Relaxed surfaces of BiNd3O6 (Ia-3)

Miller indices refer to the conventional cell with roughly a = 11.1 Å. A slab's termination, or an adsorbate's site, needn't be the most stable one. Unless it was free, the lattice is the bulk crystal's, which may come from another functional.

A (111) slab with H added as an adsorbate (12 Bi, 1 H, 36 Nd and 72 O atoms, net moment 1 μB), relaxed in r2SCAN with the first 40 atoms held:
121
Lattice="15.7414 0 0 7.8707 13.6325 0 0 0 24.1284" pbc="T T F"
O 15.659 1.942 6.843
O 4.007 2.068 6.822
O 11.941 2.436 6.823
O 7.657 9.124 6.823
O 21.966 12.589 6.845
O 9.593 12.73 6.845
O 7.702 2.293 7.227
O 9.901 5.523 7.232
O 6.005 5.813 7.23
O 13.353 5.435 7.329
O 20.096 8.849 7.332
O 13.769 12.982 7.334
Nd 12.147 0.192 7.487
Nd 1.961 3.015 7.486
Nd 9.904 3.16 7.494
Nd 5.652 3.47 7.495
Nd 8.048 6.998 7.497
Nd 9.498 10.424 7.487
Bi 7.903 0.105 7.559
Bi 4.01 6.731 7.557
Bi 11.695 6.791 7.558
Bi 15.739 -0.001 7.807
Nd 13.925 3.219 7.802
Nd 21.729 10.449 7.803
Nd 11.565 13.594 7.803
Nd 15.353 6.637 7.884
Nd 18.054 9.977 7.884
Nd 13.812 10.646 7.884
O 17.382 7.762 8.055
O 13.767 8.327 8.056
O 16.067 11.175 8.055
O 10.116 0.926 8.438
O 3.611 4.412 8.431
O 16.029 4.474 8.399
O 9.879 8.298 8.437
O 11.6 11.142 8.401
O 19.589 11.647 8.408
O 13.516 1.105 8.927
O 2.07 1.375 8.929
O 8.023 11.15 8.928
O 7.655 0.071 9.716
O 11.85 6.593 9.712
O 4.086 6.974 9.71
O 5.908 3.244 9.778
O 9.972 3.502 9.783
O 7.724 6.873 9.774
O 13.735 3.73 10.198
O 15.423 6.819 10.171
O 17.851 9.937 10.175
O 21.406 10.018 10.174
O 13.938 10.486 10.17
O 12.107 13.54 10.186
Nd 17.647 7.582 10.491
Nd 13.458 8.174 10.513
Nd 16.077 11.517 10.516
Nd 9.743 1.272 10.643
Nd 4.098 4.566 10.638
Nd 9.76 7.798 10.636
Bi 7.878 4.544 10.748
Bi 15.762 4.509 10.793
Bi 11.776 11.346 10.789
Bi 19.677 11.394 10.786
Nd 5.968 1.297 10.941
Nd 6.003 7.822 10.92
Nd 11.642 4.527 10.954
Nd 7.515 11.2 11.148
Nd 2.288 0.915 11.15
Nd 13.801 1.515 11.153
O 16.052 2.205 11.483
O 11.513 9.062 11.514
O 9.622 12.257 11.482
O 17.83 12.741 11.524
O 21.518 12.798 11.482
O 17.905 5.514 11.565
O 7.995 2.206 11.791
O 5.795 5.604 11.767
O 9.829 5.815 11.788
O 11.634 2.133 11.924
O 3.875 2.517 11.939
O 8.069 9.013 11.907
O 13.846 7.88 12.792
O 17.552 8.176 12.824
O 15.584 11.357 12.79
O 5.613 8.209 13.148
O 12.03 11.568 13.13
O 5.8 0.803 13.19
O 15.44 4.604 13.165
O 12.166 4.676 13.184
O 19.759 11.057 13.183
O 1.963 0.75 13.594
O 14.091 1.311 13.594
O 7.546 11.565 13.593
Nd 9.797 12.074 13.743
Nd 16.115 2.422 13.757
Nd 11.981 9.146 13.835
Nd 21.291 12.739 13.755
Nd 17.546 5.788 13.873
Nd 17.633 12.26 13.856
Nd 7.698 2.133 14.035
Nd 10.082 5.615 14.036
Nd 5.855 5.914 14.004
Bi 7.801 8.987 14.046
Bi 4.037 2.284 14.079
Bi 11.74 2.354 14.069
Nd 13.789 6.084 14.089
Nd 19.354 8.905 14.093
Bi 15.921 8.993 14.062
Nd 14.089 12.373 14.075
O 11.382 0.227 14.315
O 9.745 3.282 14.347
O 5.818 3.573 14.342
O 8.037 6.81 14.319
O 9.824 9.733 14.271
O 2.331 3.62 14.385
O 19.536 6.667 14.674
O 11.747 7.032 14.747
O 15.941 13.617 14.724
O 15.85 7.024 14.951
O 17.536 10.134 14.969
O 13.449 10.4 15.359
H 13.661 10.094 16.243

A (111) slab with H added as an adsorbate (12 Bi, 1 H, 36 Nd and 72 O atoms, net moment 1 μB), relaxed in r2SCAN with the first 40 atoms held:
121
Lattice="15.7414 0 0 7.8707 13.6325 0 0 0 24.1284" pbc="T T F"
O 15.659 1.942 6.843
O 4.007 2.068 6.822
O 11.941 2.436 6.823
O 7.657 9.124 6.823
O 21.966 12.589 6.845
O 9.593 12.73 6.845
O 7.702 2.293 7.227
O 9.901 5.523 7.232
O 6.005 5.813 7.23
O 13.353 5.435 7.329
O 20.096 8.849 7.332
O 13.769 12.982 7.334
Nd 12.147 0.192 7.487
Nd 1.961 3.015 7.486
Nd 9.904 3.16 7.494
Nd 5.652 3.47 7.495
Nd 8.048 6.998 7.497
Nd 9.498 10.424 7.487
Bi 7.903 0.105 7.559
Bi 4.01 6.731 7.557
Bi 11.695 6.791 7.558
Bi 15.739 -0.001 7.807
Nd 13.925 3.219 7.802
Nd 21.729 10.449 7.803
Nd 11.565 13.594 7.803
Nd 15.353 6.637 7.884
Nd 18.054 9.977 7.884
Nd 13.812 10.646 7.884
O 17.382 7.762 8.055
O 13.767 8.327 8.056
O 16.067 11.175 8.055
O 10.116 0.926 8.438
O 3.611 4.412 8.431
O 16.029 4.474 8.399
O 9.879 8.298 8.437
O 11.6 11.142 8.401
O 19.589 11.647 8.408
O 13.516 1.105 8.927
O 2.07 1.375 8.929
O 8.023 11.15 8.928
O 7.66 0.086 9.708
O 11.831 6.589 9.708
O 4.113 6.951 9.706
O 5.923 3.218 9.793
O 9.965 3.52 9.79
O 7.71 6.865 9.793
O 13.67 3.706 10.175
O 15.424 6.831 10.165
O 17.834 9.939 10.159
O 21.435 9.993 10.159
O 13.946 10.489 10.17
O 12.109 13.56 10.177
Nd 17.688 7.556 10.48
Nd 13.441 8.155 10.482
Nd 16.076 11.541 10.478
Nd 9.751 1.287 10.636
Nd 4.103 4.536 10.643
Nd 9.75 7.811 10.646
Bi 7.862 4.562 10.687
Bi 15.741 4.539 10.799
Bi 11.787 11.35 10.777
Bi 19.685 11.358 10.757
Nd 5.98 1.263 10.992
Nd 11.633 4.539 10.986
Nd 5.987 7.816 10.977
Nd 2.284 0.914 11.15
Nd 13.787 1.527 11.151
Nd 7.514 11.197 11.154
O 17.902 12.733 11.445
O 16.045 2.207 11.49
O 17.832 5.393 11.477
O 11.5 9.123 11.473
O 9.63 12.255 11.49
O 21.504 12.792 11.479
O 8.005 2.207 11.808
O 5.753 5.607 11.808
O 9.843 5.85 11.818
O 11.613 2.126 11.945
O 8.065 9.015 11.934
O 3.919 2.467 11.951
O 13.678 7.692 12.706
O 17.935 8.002 12.712
O 15.565 11.711 12.731
O 12.141 4.615 13.243
O 15.446 4.611 13.223
O 5.625 8.226 13.215
O 19.722 11.085 13.241
O 12.012 11.585 13.231
O 5.918 0.775 13.271
O 1.996 0.774 13.61
O 14.076 1.333 13.603
O 7.521 11.58 13.596
Nd 17.689 12.215 13.746
Nd 16.112 2.447 13.753
Nd 17.552 5.863 13.817
Nd 12.016 9.104 13.819
Bi 15.733 9.067 13.814
Nd 9.775 12.072 13.76
Nd 21.275 12.759 13.755
Nd 7.64 2.237 14.014
Bi 3.998 2.283 14.091
Bi 11.726 2.376 14.088
Nd 10.06 5.627 14.069
Nd 5.826 5.947 14.059
Nd 13.763 6.056 14.149
Bi 7.809 8.995 14.082
Nd 14.014 12.252 14.145
Nd 19.326 8.887 14.152
O 11.325 0.217 14.35
O 2.365 3.651 14.323
O 9.838 9.762 14.305
O 9.716 3.277 14.393
O 5.825 3.596 14.358
O 8.027 6.82 14.365
O 19.533 6.651 14.789
O 11.713 7.005 14.789
O 15.816 7.161 14.788
O 14 9.976 14.778
O 17.36 10.139 14.786
O 8.08 0.017 15.081
H 8.502 0.085 15.944

A (111) slab with H added as an adsorbate (12 Bi, 1 H, 36 Nd and 72 O atoms, net moment 1 μB), relaxed in r2SCAN with the first 40 atoms held:
121
Lattice="15.7414 0 0 7.8707 13.6325 0 0 0 24.1284" pbc="T T F"
O 15.659 1.942 6.843
O 4.007 2.068 6.822
O 11.941 2.436 6.823
O 7.657 9.124 6.823
O 21.966 12.589 6.845
O 9.593 12.73 6.845
O 7.702 2.293 7.227
O 9.901 5.523 7.232
O 6.005 5.813 7.23
O 13.353 5.435 7.329
O 20.096 8.849 7.332
O 13.769 12.982 7.334
Nd 12.147 0.192 7.487
Nd 1.961 3.015 7.486
Nd 9.904 3.16 7.494
Nd 5.652 3.47 7.495
Nd 8.048 6.998 7.497
Nd 9.498 10.424 7.487
Bi 7.903 0.105 7.559
Bi 4.01 6.731 7.557
Bi 11.695 6.791 7.558
Bi 15.739 -0.001 7.807
Nd 13.925 3.219 7.802
Nd 21.729 10.449 7.803
Nd 11.565 13.594 7.803
Nd 15.353 6.637 7.884
Nd 18.054 9.977 7.884
Nd 13.812 10.646 7.884
O 17.382 7.762 8.055
O 13.767 8.327 8.056
O 16.067 11.175 8.055
O 10.116 0.926 8.438
O 3.611 4.412 8.431
O 16.029 4.474 8.399
O 9.879 8.298 8.437
O 11.6 11.142 8.401
O 19.589 11.647 8.408
O 13.516 1.105 8.927
O 2.07 1.375 8.929
O 8.023 11.15 8.928
O 7.638 0.115 9.729
O 11.798 6.552 9.727
O 4.15 6.94 9.718
O 6.025 3.3 9.77
O 9.763 3.604 9.768
O 7.75 6.718 9.773
O 13.681 3.747 10.178
O 15.432 6.834 10.166
O 17.852 9.945 10.168
O 21.441 9.962 10.177
O 13.968 10.467 10.166
O 12.129 13.61 10.185
Nd 17.696 7.553 10.485
Nd 13.439 8.141 10.483
Nd 16.092 11.546 10.498
Nd 9.724 1.299 10.648
Nd 4.141 4.57 10.646
Nd 9.778 7.738 10.637
Bi 15.742 4.527 10.801
Bi 7.911 4.556 10.81
Bi 11.813 11.36 10.808
Bi 19.679 11.363 10.796
Nd 5.969 1.321 10.998
Nd 6.03 7.788 10.995
Nd 13.761 1.507 11.107
Nd 11.612 4.442 11.054
Nd 7.543 11.166 11.141
Nd 2.265 0.929 11.156
O 11.478 9.12 11.448
O 16.023 2.211 11.521
O 17.875 5.403 11.483
O 9.661 12.241 11.474
O 17.897 12.775 11.51
O 21.561 12.77 11.484
O 11.638 2.132 11.638
O 8.03 2.401 11.944
O 3.896 2.509 11.924
O 5.885 5.543 11.875
O 9.671 5.706 11.89
O 8.085 8.957 11.905
O 13.625 7.657 12.704
O 17.917 7.997 12.711
O 15.589 11.566 12.717
O 5.827 0.803 13.233
O 15.408 4.616 13.175
O 5.609 8.175 13.199
O 19.773 11.049 13.192
O 12.03 11.583 13.204
O 12.039 4.594 13.301
O 1.871 0.754 13.595
O 13.869 1.401 13.599
O 7.576 11.532 13.585
Nd 21.312 12.651 13.746
Nd 16.05 2.461 13.778
Nd 17.528 5.862 13.819
Nd 12.052 9.129 13.813
Bi 15.727 9.074 13.819
Nd 9.817 12.071 13.751
Nd 17.647 12.278 13.872
Bi 3.966 2.297 14.083
Nd 5.823 5.934 14.132
Nd 19.317 8.883 14.135
Bi 7.832 8.999 14.072
Nd 14.117 12.286 14.148
Nd 7.583 2.089 14.151
Nd 10.078 5.691 14.189
Nd 13.741 6.024 14.168
Bi 11.89 2.152 14.273
O 2.279 3.629 14.316
O 9.85 9.733 14.294
O 5.726 3.567 14.394
O 8.026 6.837 14.388
O 11.53 0.032 14.632
O 19.515 6.641 14.789
O 11.715 7.048 14.829
O 15.785 7.128 14.78
O 14.009 9.992 14.788
O 17.366 10.135 14.773
O 15.959 13.624 14.807
O 9.229 3.667 15.184
H 9.415 3.499 16.112

A (111) slab with H added as an adsorbate (12 Bi, 1 H, 36 Nd and 72 O atoms, net moment 1 μB), relaxed in r2SCAN with the first 40 atoms held:
121
Lattice="15.7414 0 0 7.8707 13.6325 0 0 0 24.1284" pbc="T T F"
O 15.659 1.942 6.843
O 4.007 2.068 6.822
O 11.941 2.436 6.823
O 7.657 9.124 6.823
O 21.966 12.589 6.845
O 9.593 12.73 6.845
O 7.702 2.293 7.227
O 9.901 5.523 7.232
O 6.005 5.813 7.23
O 13.353 5.435 7.329
O 20.096 8.849 7.332
O 13.769 12.982 7.334
Nd 12.147 0.192 7.487
Nd 1.961 3.015 7.486
Nd 9.904 3.16 7.494
Nd 5.652 3.47 7.495
Nd 8.048 6.998 7.497
Nd 9.498 10.424 7.487
Bi 7.903 0.105 7.559
Bi 4.01 6.731 7.557
Bi 11.695 6.791 7.558
Bi 15.739 -0.001 7.807
Nd 13.925 3.219 7.802
Nd 21.729 10.449 7.803
Nd 11.565 13.594 7.803
Nd 15.353 6.637 7.884
Nd 18.054 9.977 7.884
Nd 13.812 10.646 7.884
O 17.382 7.762 8.055
O 13.767 8.327 8.056
O 16.067 11.175 8.055
O 10.116 0.926 8.438
O 3.611 4.412 8.431
O 16.029 4.474 8.399
O 9.879 8.298 8.437
O 11.6 11.142 8.401
O 19.589 11.647 8.408
O 13.516 1.105 8.927
O 2.07 1.375 8.929
O 8.023 11.15 8.928
O 7.658 0.077 9.71
O 11.843 6.588 9.706
O 4.1 6.962 9.707
O 5.927 3.248 9.779
O 9.964 3.512 9.785
O 7.723 6.855 9.778
O 13.72 3.724 10.191
O 15.431 6.825 10.168
O 17.845 9.935 10.171
O 21.415 10.003 10.173
O 13.943 10.484 10.165
O 12.114 13.544 10.177
Nd 17.673 7.566 10.477
Nd 13.451 8.16 10.493
Nd 16.081 11.532 10.498
Nd 9.753 1.274 10.646
Nd 4.1 4.552 10.641
Nd 9.755 7.795 10.64
Bi 7.876 4.537 10.654
Bi 15.757 4.518 10.796
Bi 11.8 11.351 10.779
Bi 19.679 11.374 10.791
Nd 6.004 7.81 10.946
Nd 5.976 1.295 10.958
Nd 11.64 4.528 10.974
Nd 7.519 11.19 11.15
Nd 2.291 0.909 11.151
Nd 13.803 1.517 11.152
O 16.057 2.206 11.485
O 17.881 5.468 11.535
O 11.506 9.091 11.483
O 9.643 12.24 11.483
O 17.854 12.738 11.507
O 21.525 12.791 11.48
O 8.004 2.191 11.794
O 5.773 5.601 11.781
O 9.855 5.835 11.807
O 11.64 2.136 11.926
O 3.891 2.494 11.934
O 8.063 9.003 11.915
O 13.772 7.801 12.752
O 17.708 8.11 12.788
O 15.571 11.435 12.759
O 5.813 0.782 13.195
O 15.453 4.603 13.192
O 12.171 4.657 13.206
O 5.621 8.203 13.172
O 19.761 11.055 13.206
O 12.038 11.538 13.216
O 1.973 0.746 13.591
O 14.094 1.315 13.594
O 7.551 11.557 13.594
Nd 9.804 12.061 13.743
Nd 16.124 2.427 13.754
Nd 11.985 9.12 13.803
Nd 17.637 12.267 13.841
Nd 21.294 12.738 13.75
Nd 17.563 5.8 13.854
Bi 15.933 8.993 13.897
Nd 7.709 2.124 14.042
Nd 5.856 5.901 14.023
Bi 4.038 2.273 14.082
Bi 11.75 2.354 14.076
Nd 10.083 5.614 14.053
Nd 13.783 6.072 14.115
Nd 19.372 8.892 14.128
Bi 7.805 8.983 14.062
Nd 14.108 12.369 14.101
O 11.389 0.223 14.309
O 5.83 3.556 14.349
O 8.036 6.803 14.339
O 9.828 9.719 14.269
O 9.748 3.281 14.355
O 2.354 3.622 14.361
O 19.549 6.649 14.716
O 11.745 7.024 14.777
O 15.952 13.616 14.756
O 15.852 7.085 14.891
O 17.47 10.119 14.904
O 13.78 10.141 15.184
H 13.981 9.79 16.057

A (111) slab with H added as an adsorbate (12 Bi, 1 H, 36 Nd and 72 O atoms, net moment 1 μB), relaxed in r2SCAN with the first 40 atoms held:
121
Lattice="15.7414 0 0 7.8707 13.6325 0 0 0 24.1284" pbc="T T F"
O 15.659 1.942 6.843
O 4.007 2.068 6.822
O 11.941 2.436 6.823
O 7.657 9.124 6.823
O 21.966 12.589 6.845
O 9.593 12.73 6.845
O 7.702 2.293 7.227
O 9.901 5.523 7.232
O 6.005 5.813 7.23
O 13.353 5.435 7.329
O 20.096 8.849 7.332
O 13.769 12.982 7.334
Nd 12.147 0.192 7.487
Nd 1.961 3.015 7.486
Nd 9.904 3.16 7.494
Nd 5.652 3.47 7.495
Nd 8.048 6.998 7.497
Nd 9.498 10.424 7.487
Bi 7.903 0.105 7.559
Bi 4.01 6.731 7.557
Bi 11.695 6.791 7.558
Bi 15.739 -0.001 7.807
Nd 13.925 3.219 7.802
Nd 21.729 10.449 7.803
Nd 11.565 13.594 7.803
Nd 15.353 6.637 7.884
Nd 18.054 9.977 7.884
Nd 13.812 10.646 7.884
O 17.382 7.762 8.055
O 13.767 8.327 8.056
O 16.067 11.175 8.055
O 10.116 0.926 8.438
O 3.611 4.412 8.431
O 16.029 4.474 8.399
O 9.879 8.298 8.437
O 11.6 11.142 8.401
O 19.589 11.647 8.408
O 13.516 1.105 8.927
O 2.07 1.375 8.929
O 8.023 11.15 8.928
O 7.638 0.113 9.725
O 11.798 6.561 9.715
O 4.143 6.936 9.72
O 6.077 3.355 9.778
O 9.764 3.607 9.76
O 7.735 6.731 9.772
O 13.663 3.747 10.185
O 15.428 6.841 10.16
O 17.824 9.934 10.166
O 21.441 9.963 10.185
O 13.967 10.473 10.167
O 12.126 13.609 10.175
Nd 17.684 7.556 10.484
Nd 13.441 8.14 10.475
Nd 16.1 11.542 10.495
Nd 9.71 1.3 10.643
Nd 4.12 4.576 10.644
Nd 9.763 7.755 10.642
Bi 7.847 4.526 10.82
Bi 15.724 4.509 10.803
Bi 11.82 11.355 10.803
Bi 19.695 11.378 10.827
Nd 5.968 1.319 10.998
Nd 11.572 4.476 10.987
Nd 6.02 7.789 10.989
Nd 7.53 11.174 11.138
Nd 2.272 0.923 11.151
Nd 13.736 1.501 11.156
O 11.483 9.127 11.442
O 16.025 2.213 11.49
O 17.868 5.393 11.483
O 9.656 12.235 11.476
O 17.884 12.793 11.541
O 21.534 12.753 11.48
O 11.601 2.177 11.672
O 7.996 2.4 11.888
O 3.922 2.504 11.909
O 5.881 5.528 11.871
O 9.746 5.772 11.905
O 8.069 8.96 11.918
O 13.596 7.587 12.685
O 17.92 7.975 12.715
O 15.602 11.5 12.727
O 19.756 11.06 13.148
O 5.873 0.765 13.2
O 15.402 4.581 13.189
O 5.602 8.164 13.198
O 12.033 11.567 13.215
O 12.037 4.462 13.301
O 1.927 0.743 13.586
O 14.01 1.263 13.595
O 7.562 11.528 13.6
Nd 9.83 12.06 13.743
Nd 16.048 2.411 13.762
Nd 17.524 5.84 13.817
Bi 15.702 9.038 13.782
Nd 12.039 9.087 13.805
Nd 21.363 12.673 13.801
Nd 17.635 12.195 13.871
Nd 7.669 2.105 14.144
Bi 3.997 2.287 14.073
Nd 5.792 5.92 14.136
Nd 19.315 8.879 14.13
Bi 7.808 9.002 14.076
Nd 14.129 12.275 14.137
Bi 11.578 2.535 14.177
Nd 9.992 5.697 14.192
Nd 13.757 5.995 14.182
O 2.33 3.621 14.3
O 9.838 9.708 14.283
O 5.79 3.552 14.398
O 7.968 6.817 14.446
O 9.599 3.441 14.612
O 19.497 6.643 14.8
O 11.726 6.993 14.802
O 15.757 7.096 14.774
O 13.999 9.957 14.761
O 17.328 10.084 14.752
O 16.016 13.6 14.784
O 19.493 13.048 15.246
H 19.31 13.483 16.081

A (111) slab with H added as an adsorbate (12 Bi, 1 H, 36 Nd and 72 O atoms, net moment 1 μB), relaxed in r2SCAN with the first 40 atoms held:
121
Lattice="15.7414 0 0 7.8707 13.6325 0 0 0 24.1284" pbc="T T F"
O 15.659 1.942 6.843
O 4.007 2.068 6.822
O 11.941 2.436 6.823
O 7.657 9.124 6.823
O 21.966 12.589 6.845
O 9.593 12.73 6.845
O 7.702 2.293 7.227
O 9.901 5.523 7.232
O 6.005 5.813 7.23
O 13.353 5.435 7.329
O 20.096 8.849 7.332
O 13.769 12.982 7.334
Nd 12.147 0.192 7.487
Nd 1.961 3.015 7.486
Nd 9.904 3.16 7.494
Nd 5.652 3.47 7.495
Nd 8.048 6.998 7.497
Nd 9.498 10.424 7.487
Bi 7.903 0.105 7.559
Bi 4.01 6.731 7.557
Bi 11.695 6.791 7.558
Bi 15.739 -0.001 7.807
Nd 13.925 3.219 7.802
Nd 21.729 10.449 7.803
Nd 11.565 13.594 7.803
Nd 15.353 6.637 7.884
Nd 18.054 9.977 7.884
Nd 13.812 10.646 7.884
O 17.382 7.762 8.055
O 13.767 8.327 8.056
O 16.067 11.175 8.055
O 10.116 0.926 8.438
O 3.611 4.412 8.431
O 16.029 4.474 8.399
O 9.879 8.298 8.437
O 11.6 11.142 8.401
O 19.589 11.647 8.408
O 13.516 1.105 8.927
O 2.07 1.375 8.929
O 8.023 11.15 8.928
O 7.655 0.074 9.713
O 11.849 6.587 9.709
O 4.095 6.968 9.709
O 5.93 3.253 9.784
O 9.96 3.513 9.788
O 7.732 6.843 9.781
O 13.723 3.728 10.198
O 15.429 6.824 10.169
O 17.846 9.934 10.172
O 21.416 10.003 10.173
O 13.944 10.482 10.167
O 12.113 13.548 10.18
Bi 7.868 4.535 10.541
Nd 17.661 7.574 10.484
Nd 13.458 8.164 10.5
Nd 16.08 11.523 10.506
Nd 4.093 4.56 10.647
Nd 9.767 7.798 10.647
Nd 9.749 1.267 10.652
Bi 15.758 4.511 10.796
Bi 11.793 11.348 10.786
Bi 19.68 11.38 10.791
Nd 6.007 7.809 10.939
Nd 5.976 1.293 10.961
Nd 11.638 4.531 10.982
Nd 2.291 0.91 11.15
Nd 7.517 11.191 11.148
Nd 13.8 1.516 11.152
O 16.055 2.207 11.481
O 11.516 9.083 11.494
O 9.638 12.241 11.479
O 17.845 12.735 11.515
O 21.522 12.792 11.479
O 17.892 5.491 11.551
O 8.002 2.172 11.806
O 5.773 5.603 11.778
O 9.882 5.853 11.828
O 11.633 2.133 11.927
O 3.887 2.504 11.937
O 8.069 9.002 11.911
O 13.812 7.833 12.77
O 17.628 8.142 12.804
O 15.58 11.386 12.774
O 5.803 0.778 13.2
O 12.179 4.648 13.216
O 15.45 4.602 13.177
O 5.617 8.207 13.161
O 19.761 11.052 13.191
O 12.036 11.544 13.178
O 1.965 0.741 13.589
O 14.096 1.311 13.592
O 7.549 11.556 13.591
Nd 9.801 12.063 13.741
Nd 16.121 2.42 13.754
Nd 11.989 9.125 13.817
Nd 17.638 12.257 13.85
Nd 21.295 12.737 13.752
Nd 17.555 5.791 13.865
Nd 7.709 2.114 14.042
Nd 5.851 5.904 14.011
Bi 15.928 8.99 13.987
Bi 4.044 2.276 14.081
Bi 11.741 2.355 14.076
Nd 10.09 5.619 14.058
Nd 13.794 6.073 14.109
Nd 19.362 8.897 14.11
Bi 7.806 8.976 14.054
Nd 14.103 12.356 14.094
O 11.386 0.216 14.312
O 9.744 3.279 14.346
O 5.829 3.559 14.336
O 8.034 6.797 14.328
O 9.83 9.717 14.273
O 2.346 3.619 14.371
O 19.541 6.658 14.696
O 15.947 13.603 14.746
O 11.758 7.026 14.772
O 15.856 7.047 14.929
O 17.508 10.124 14.942
O 13.647 10.235 15.273
H 13.84 9.902 16.153

A (111) slab (12 Bi, 36 Nd and 72 O atoms), relaxed in r2SCAN with the first 40 atoms held:
120
Lattice="15.7414 0 0 7.8707 13.6325 0 0 0 24.1284" pbc="T T F"
O 15.659 1.942 6.843
O 4.007 2.068 6.822
O 11.941 2.436 6.823
O 7.657 9.124 6.823
O 21.966 12.589 6.845
O 9.593 12.73 6.845
O 7.702 2.293 7.227
O 9.901 5.523 7.232
O 6.005 5.813 7.23
O 13.353 5.435 7.329
O 20.096 8.849 7.332
O 13.769 12.982 7.334
Nd 12.147 0.192 7.487
Nd 1.961 3.015 7.486
Nd 9.904 3.16 7.494
Nd 5.652 3.47 7.495
Nd 8.048 6.998 7.497
Nd 9.498 10.424 7.487
Bi 7.903 0.105 7.559
Bi 4.01 6.731 7.557
Bi 11.695 6.791 7.558
Bi 15.739 -0.001 7.807
Nd 13.925 3.219 7.802
Nd 21.729 10.449 7.803
Nd 11.565 13.594 7.803
Nd 15.353 6.637 7.884
Nd 18.054 9.977 7.884
Nd 13.812 10.646 7.884
O 17.382 7.762 8.055
O 13.767 8.327 8.056
O 16.067 11.175 8.055
O 10.116 0.926 8.438
O 3.611 4.412 8.431
O 16.029 4.474 8.399
O 9.879 8.298 8.437
O 11.6 11.142 8.401
O 19.589 11.647 8.408
O 13.516 1.105 8.927
O 2.07 1.375 8.929
O 8.023 11.15 8.928
O 7.657 0.122 9.724
O 11.804 6.569 9.723
O 4.145 6.938 9.722
O 6.041 3.336 9.764
O 9.818 3.567 9.766
O 7.738 6.725 9.767
O 13.64 3.707 10.173
O 15.428 6.847 10.163
O 17.834 9.937 10.162
O 21.448 9.958 10.174
O 13.956 10.476 10.163
O 12.13 13.594 10.175
Nd 17.69 7.56 10.482
Nd 13.442 8.162 10.483
Nd 16.087 11.539 10.483
Nd 9.708 1.294 10.641
Nd 4.136 4.574 10.638
Nd 9.763 7.761 10.641
Bi 7.873 4.543 10.81
Bi 15.745 4.54 10.815
Bi 11.799 11.356 10.813
Bi 19.674 11.363 10.812
Nd 5.973 1.324 10.985
Nd 11.604 4.51 10.983
Nd 6.028 7.793 10.986
Nd 2.296 0.923 11.148
Nd 13.79 1.526 11.146
Nd 7.52 11.178 11.147
O 16.051 2.227 11.471
O 17.847 5.384 11.459
O 11.479 9.111 11.461
O 9.644 12.246 11.47
O 17.892 12.764 11.46
O 21.523 12.786 11.47
O 11.591 2.147 11.906
O 7.996 2.369 11.86
O 3.931 2.518 11.907
O 5.918 5.521 11.86
O 9.684 5.738 11.858
O 8.083 8.965 11.907
O 13.68 7.722 12.705
O 17.955 7.986 12.704
O 15.587 11.555 12.705
O 5.853 0.793 13.192
O 15.446 4.613 13.192
O 12.124 4.677 13.188
O 5.629 8.165 13.193
O 19.759 11.073 13.202
O 12.011 11.577 13.195
O 1.969 0.76 13.58
O 14.092 1.327 13.578
O 7.542 11.543 13.579
Nd 16.126 2.447 13.745
Nd 9.796 12.072 13.745
Nd 21.296 12.742 13.745
Nd 17.557 5.869 13.826
Nd 12.045 9.124 13.827
Bi 15.74 9.087 13.841
Nd 17.619 12.269 13.827
Nd 7.687 2.091 14.13
Bi 4.041 2.298 14.071
Bi 11.728 2.351 14.07
Nd 10.084 5.612 14.129
Nd 5.835 5.927 14.129
Nd 13.776 6.069 14.133
Nd 19.335 8.897 14.134
Bi 7.837 8.98 14.071
Nd 14.108 12.297 14.133
O 11.384 0.235 14.3
O 2.377 3.654 14.301
O 9.844 9.743 14.3
O 9.732 3.273 14.399
O 5.836 3.566 14.401
O 8.039 6.792 14.399
O 19.538 6.653 14.799
O 11.732 7.014 14.799
O 15.818 7.132 14.793
O 14.008 9.997 14.793
O 17.393 10.132 14.794
O 15.948 13.595 14.799
